Relaxed structures: FeAs4

In FeAs4, one As atom in 24 (next to 3 As and 1 Fe) was replaced by C, S or Se. All runs used one cell of 30 atoms, in which the atoms and the lattice relaxed.

FeAs4 (C2/m), relaxed in r2SCAN+rVV10:
{"group": "C2/m", "cell": {"a": 10.265, "b": 3.737, "c": 4.938, "beta": 108.94}, "sites": [["As", "4i", 0.0582, 0.5, 0.7637], ["As", "4i", 0.2207, 0, 0.3225], ["Fe", "2a", 0, 0, 0]]}

FeAs4 (C2/m), relaxed in HSE06:
{"group": "C2/m", "cell": {"a": 10.26, "b": 3.737, "c": 4.953, "beta": 108.88}, "sites": [["As", "4i", 0.0578, 0.5, 0.7598], ["As", "4i", 0.2221, 0, 0.3245], ["Fe", "2a", 0, 0, 0]]}

C substituting for As (next to 3 As and 1 Fe) in FeAs4 (C2/m), 1 in 24, relaxed in r2SCAN:
30
Lattice="3.4727 5.5159 4.6663 -3.4727 5.5159 -4.6663 -3.261 0 9.3624" pbc="T T T"
As -1.694 3.904 -1.668
As -1.694 7.128 -1.668
As -0.977 1.849 1.106
As -0.981 5.516 1.127
As -0.977 9.183 1.106
As -3.38 5.516 1.515
As -3.359 3.662 3.176
As 1.793 5.516 3.238
As -3.359 7.37 3.176
As -0.616 1.822 3.547
As -0.616 9.21 3.547
As -0.644 5.516 3.593
Fe -1.663 3.691 4.695
Fe -1.663 7.34 4.695
Fe -6.602 5.516 4.809
As -2.621 1.83 5.811
As -2.903 5.516 5.831
As -2.621 9.202 5.811
As 0.091 3.694 6.162
As 0.091 7.338 6.162
C -4.928 5.516 6.329
As 0.111 5.516 7.841
As -2.275 5.516 8.223
As -2.261 1.839 8.279
As -2.261 9.193 8.279
Fe -3.272 3.706 9.341
Fe 1.834 5.516 9.344
Fe -3.272 7.326 9.341
As -1.543 3.646 10.867
As -1.543 7.386 10.867

C substituting for As (next to 3 As and 1 Fe) in FeAs4 (C2/m), 1 in 24, relaxed in PBEsol:
30
Lattice="3.456 5.5076 4.6172 -3.456 5.5076 -4.6172 -3.2342 0 9.2557" pbc="T T T"
As -1.678 3.906 -1.657
As -1.678 7.109 -1.657
As -0.951 1.848 1.077
As -0.961 5.508 1.101
As -0.951 9.167 1.077
As -3.369 5.508 1.488
As -3.326 3.648 3.14
As -3.326 7.367 3.14
As 1.807 5.508 3.245
As -0.626 1.824 3.534
As -0.626 9.191 3.534
As -0.653 5.508 3.584
Fe -1.655 3.683 4.645
Fe -1.655 7.332 4.645
Fe -6.513 5.508 4.783
As -2.593 1.826 5.729
As -2.878 5.508 5.722
As -2.593 9.19 5.729
As 0.092 3.694 6.076
As 0.092 7.322 6.076
C -4.918 5.508 6.215
As 0.124 5.508 7.762
As -2.273 5.508 8.132
As -2.251 1.841 8.206
As -2.251 9.174 8.206
Fe -3.252 3.703 9.229
Fe 1.826 5.508 9.245
Fe -3.252 7.312 9.229
As -1.54 3.65 10.743
As -1.54 7.366 10.743

C substituting for As (next to 3 As and 1 Fe) in FeAs4 (C2/m), 1 in 24, relaxed in r2SCAN+rVV10:
30
Lattice="3.4626 5.485 4.6513 -3.4626 5.485 -4.6513 -3.2612 0 9.3396" pbc="T T T"
As -1.689 3.879 -1.661
As -1.689 7.091 -1.661
As -0.977 1.838 1.104
As -0.982 5.485 1.121
As -0.977 9.132 1.104
As -3.375 5.485 1.512
As -3.355 3.641 3.173
As 1.794 5.485 3.229
As -3.355 7.329 3.173
As -0.617 1.814 3.537
As -0.617 9.156 3.537
As -0.638 5.485 3.574
Fe -1.664 3.678 4.684
Fe -1.664 7.292 4.684
Fe -6.592 5.485 4.802
As -2.62 1.821 5.799
As -2.905 5.485 5.82
As -2.62 9.149 5.799
As 0.087 3.675 6.144
As 0.087 7.295 6.144
C -4.928 5.485 6.313
As 0.105 5.485 7.826
As -2.276 5.485 8.205
As -2.261 1.828 8.261
As -2.261 9.142 8.261
Fe -3.274 3.684 9.317
Fe 1.826 5.485 9.319
Fe -3.274 7.286 9.317
As -1.548 3.626 10.836
As -1.548 7.344 10.836

C substituting for As (next to 3 As and 1 Fe) in FeAs4 (C2/m), 1 in 24, relaxed in HSE06:
30
Lattice="3.4579 5.4688 4.6676 -3.4579 5.4688 -4.6676 -3.2724 0 9.3839" pbc="T T T"
As -1.695 3.875 -1.669
As -1.695 7.063 -1.669
As -0.981 1.833 1.132
As -0.981 9.105 1.132
As -0.986 5.469 1.151
As -3.369 5.469 1.533
As -3.363 3.627 3.177
As 1.765 5.469 3.228
As -3.363 7.311 3.177
As -0.611 1.807 3.54
As -0.611 9.131 3.54
As -0.65 5.469 3.585
Fe -1.669 3.653 4.704
Fe -1.669 7.285 4.704
Fe -6.597 5.469 4.833
As -2.633 1.812 5.844
As -2.633 9.125 5.844
As -2.918 5.469 5.858
As 0.088 3.661 6.179
As 0.088 7.276 6.179
C -4.93 5.469 6.356
As 0.094 5.469 7.844
As -2.28 5.469 8.218
As -2.266 1.826 8.273
As -2.266 9.112 8.273
Fe -3.284 3.676 9.361
Fe 1.817 5.469 9.356
Fe -3.284 7.262 9.361
As -1.557 3.616 10.894
As -1.557 7.322 10.894

S substituting for As (next to 3 As and 1 Fe) in FeAs4 (C2/m), 1 in 24, relaxed in r2SCAN:
30
Lattice="3.512 5.6449 4.6899 -3.512 5.6449 -4.6899 -3.2345 0 9.3624" pbc="T T T"
As -1.735 3.718 -1.509
As -1.735 7.572 -1.509
Fe -0.014 3.765 -0.009
Fe -0.014 7.525 -0.009
As -0.974 1.883 1.104
As -0.984 5.645 1.106
As -0.974 9.407 1.104
As -3.392 5.645 1.507
As -3.357 3.759 3.157
As 1.795 5.645 3.195
As -3.357 7.531 3.157
As -0.629 1.882 3.578
As -0.637 5.645 3.582
As -0.629 9.408 3.578
Fe -1.616 0 4.679
Fe -1.631 3.771 4.685
Fe -6.682 5.645 4.711
Fe -1.631 7.519 4.685
As -2.599 1.88 5.786
As -2.602 5.645 5.761
As -2.599 9.41 5.786
As 0.12 3.771 6.196
S -5.038 5.645 6.167
As 0.12 7.519 6.196
As 0.151 5.645 7.851
As -2.273 5.645 8.248
As -2.247 1.889 8.254
As -2.247 9.401 8.254
As -1.501 3.774 10.887
As -1.501 7.515 10.887

S substituting for As (next to 3 As and 1 Fe) in FeAs4 (C2/m), 1 in 24, relaxed in PBEsol:
30
Lattice="3.506 5.6067 4.6464 -3.506 5.6067 -4.6464 -3.2223 0 9.2705" pbc="T T T"
As -1.729 3.72 -1.487
As -1.729 7.494 -1.487
Fe -0.013 3.746 -0.012
Fe -0.013 7.468 -0.012
As -0.963 1.873 1.072
As -0.968 5.607 1.081
As -0.963 9.341 1.072
As -3.392 5.607 1.48
As -3.34 3.733 3.135
As -3.34 7.481 3.135
As 1.803 5.607 3.192
As -0.645 1.864 3.559
As -0.646 5.607 3.567
As -0.645 9.349 3.559
Fe -1.624 3.745 4.639
Fe -1.624 7.469 4.639
Fe -6.659 5.607 4.675
As -2.577 1.867 5.711
As -2.577 5.607 5.692
As -2.577 9.347 5.711
As 0.114 3.746 6.123
S -5.031 5.607 6.099
As 0.114 7.468 6.123
As 0.166 5.607 7.787
As -2.25 1.879 8.192
As -2.265 5.607 8.185
As -2.25 9.335 8.192
Fe 1.895 5.607 9.278
As -1.498 3.747 10.763
As -1.498 7.467 10.763

S substituting for As (next to 3 As and 1 Fe) in FeAs4 (C2/m), 1 in 24, relaxed in r2SCAN+rVV10:
30
Lattice="3.5035 5.622 4.6726 -3.5035 5.622 -4.6726 -3.2247 0 9.3266" pbc="T T T"
As -1.73 3.708 -1.503
As -1.73 7.536 -1.503
Fe -0.013 3.75 -0.009
Fe -5.114 5.622 -0.011
Fe -0.013 7.494 -0.009
As -0.973 1.875 1.098
As -0.981 5.622 1.101
As -0.973 9.369 1.098
As -3.384 5.622 1.5
As -3.346 3.743 3.147
As -3.346 7.501 3.147
As 1.793 5.622 3.186
As -0.627 1.874 3.565
As -0.634 5.622 3.57
As -0.627 9.37 3.565
Fe -1.625 3.755 4.666
Fe -6.665 5.622 4.693
Fe -1.625 7.489 4.666
As -2.597 5.622 5.738
As -2.591 1.873 5.762
As -2.591 9.371 5.762
S -5.027 5.622 6.142
As 0.119 3.757 6.172
As 0.119 7.487 6.172
As 0.153 5.622 7.826
As -2.239 1.881 8.224
As -2.265 5.622 8.217
As -2.239 9.363 8.224
As -1.496 3.759 10.842
As -1.496 7.485 10.842

S substituting for As (next to 3 As and 1 Fe) in FeAs4 (C2/m), 1 in 24, relaxed in HSE06:
30
Lattice="3.4925 5.6618 4.6737 -3.4925 5.6618 -4.6737 -3.2044 0 9.321" pbc="T T T"
As -1.725 3.703 -1.547
As -1.725 7.62 -1.547
Fe -0.011 3.78 -0.014
Fe -5.092 5.662 -0.018
Fe -0.011 7.544 -0.014
As -0.964 1.89 1.11
As -0.978 5.662 1.109
As -0.964 9.433 1.11
As -3.359 5.662 1.508
As -3.341 3.767 3.128
As -3.341 7.556 3.128
As 1.78 5.662 3.167
As -0.616 1.893 3.546
As -0.616 9.43 3.546
As -0.628 5.662 3.553
Fe -1.626 3.78 4.665
Fe -6.631 5.662 4.691
Fe -1.626 7.544 4.665
As -2.582 1.879 5.772
As -2.612 5.662 5.764
As -2.582 9.444 5.772
As 0.133 3.782 6.174
S -4.953 5.662 6.231
As 0.133 7.542 6.174
As 0.144 5.662 7.803
As -2.223 1.892 8.209
As -2.252 5.662 8.204
As -2.223 9.432 8.209
As -1.48 3.797 10.853
As -1.48 7.527 10.853

Se substituting for As (next to 3 As and 1 Fe) in FeAs4 (C2/m), 1 in 24, relaxed in r2SCAN:
30
Lattice="3.5333 5.6528 4.7066 -3.5333 5.6528 -4.7066 -3.2395 0 9.3848" pbc="T T T"
As -1.753 3.68 -1.475
As -1.753 7.626 -1.475
Fe -0.009 3.763 -0.005
Fe -5.148 5.653 -0.017
Fe -0.009 7.543 -0.005
As -0.986 1.882 1.103
As -0.988 5.653 1.102
As -0.986 9.424 1.103
As -3.405 5.653 1.506
As -3.371 3.771 3.168
As 1.791 5.653 3.18
As -3.371 7.534 3.168
As -0.639 1.888 3.588
As -0.636 5.653 3.576
As -0.639 9.418 3.588
Fe -1.622 3.774 4.692
Fe -1.622 7.531 4.692
As -2.602 1.886 5.795
As -2.536 5.653 5.779
As -2.602 9.42 5.795
As 0.128 3.768 6.219
Se -5.037 5.653 6.199
As 0.128 7.537 6.219
As 0.167 5.653 7.878
As -2.259 1.885 8.266
As -2.262 5.653 8.281
As -2.259 9.42 8.266
Fe -3.238 0 9.378
As -1.493 3.782 10.905
As -1.493 7.524 10.905

Se substituting for As (next to 3 As and 1 Fe) in FeAs4 (C2/m), 1 in 24, relaxed in PBEsol:
30
Lattice="3.5272 5.6151 4.664 -3.5272 5.6151 -4.664 -3.2263 0 9.2941" pbc="T T T"
As -1.748 3.669 -1.448
As -1.748 7.561 -1.448
Fe -0.008 3.743 -0.008
Fe -5.136 5.615 -0.022
Fe -0.008 7.487 -0.008
As -0.974 1.87 1.071
As -0.972 5.615 1.075
As -0.974 9.36 1.071
As -3.404 5.615 1.478
As -3.354 3.747 3.149
As -3.354 7.483 3.149
As 1.795 5.615 3.171
As -0.653 1.87 3.569
As -0.644 5.615 3.559
As -0.653 9.36 3.569
Fe -1.615 3.748 4.646
Fe -6.75 5.615 4.631
Fe -1.615 7.482 4.646
As -2.579 1.873 5.721
As -2.508 5.615 5.714
As -2.579 9.357 5.721
As 0.121 3.742 6.147
Se -5.024 5.615 6.128
As 0.121 7.489 6.147
As 0.181 5.615 7.815
As -2.262 1.874 8.204
As -2.256 5.615 8.222
As -2.262 9.356 8.204
As -1.489 3.755 10.782
As -1.489 7.475 10.782

Se substituting for As (next to 3 As and 1 Fe) in FeAs4 (C2/m), 1 in 24, relaxed in r2SCAN+rVV10:
30
Lattice="3.5246 5.6302 4.6892 -3.5246 5.6302 -4.6892 -3.2292 0 9.3484" pbc="T T T"
As -1.748 3.667 -1.47
As -1.748 7.593 -1.47
Fe -0.009 3.748 -0.005
Fe -5.133 5.63 -0.018
Fe -0.009 7.513 -0.005
As -0.984 1.874 1.098
As -0.986 5.63 1.097
As -0.984 9.387 1.098
As -3.396 5.63 1.498
As -3.361 3.757 3.158
As 1.787 5.63 3.171
As -3.361 7.504 3.158
As -0.635 1.88 3.575
As -0.632 5.63 3.564
As -0.635 9.38 3.575
Fe -1.616 3.759 4.673
Fe -1.616 7.502 4.673
As -2.594 1.878 5.77
As -2.53 5.63 5.757
As -2.594 9.382 5.77
As 0.127 3.754 6.195
Se -5.025 5.63 6.171
As 0.127 7.507 6.195
As 0.169 5.63 7.852
As -2.251 1.878 8.235
As -2.254 5.63 8.249
As -2.251 9.383 8.235
As -1.488 3.767 10.86
As -1.488 7.493 10.86
Fe 0.296 5.63 14.031

Se substituting for As (next to 3 As and 1 Fe) in FeAs4 (C2/m), 1 in 24, relaxed in HSE06:
30
Lattice="3.5128 5.6763 4.6903 -3.5128 5.6763 -4.6903 -3.2057 0 9.341" pbc="T T T"
As -1.743 3.66 -1.515
As -1.743 7.693 -1.515
Fe -0.006 3.779 -0.008
Fe -5.108 5.676 -0.025
Fe -0.006 7.574 -0.008
As -0.973 1.893 1.112
As -0.981 5.676 1.104
As -0.973 9.46 1.112
As -3.368 5.676 1.506
As -3.353 3.785 3.136
As -3.353 7.567 3.136
As 1.78 5.676 3.15
As -0.622 5.676 3.546
As -0.622 1.904 3.556
As -0.622 9.448 3.556
Fe -1.615 3.789 4.671
Fe -6.705 5.676 4.654
Fe -1.615 7.564 4.671
As -2.583 1.889 5.781
As -2.545 5.676 5.776
As -2.583 9.464 5.781
As 0.143 3.784 6.197
Se -4.977 5.676 6.247
As 0.143 7.568 6.197
As 0.159 5.676 7.829
As -2.229 1.891 8.22
As -2.242 5.676 8.228
As -2.229 9.462 8.22
As -1.468 3.807 10.874
As -1.468 7.545 10.874
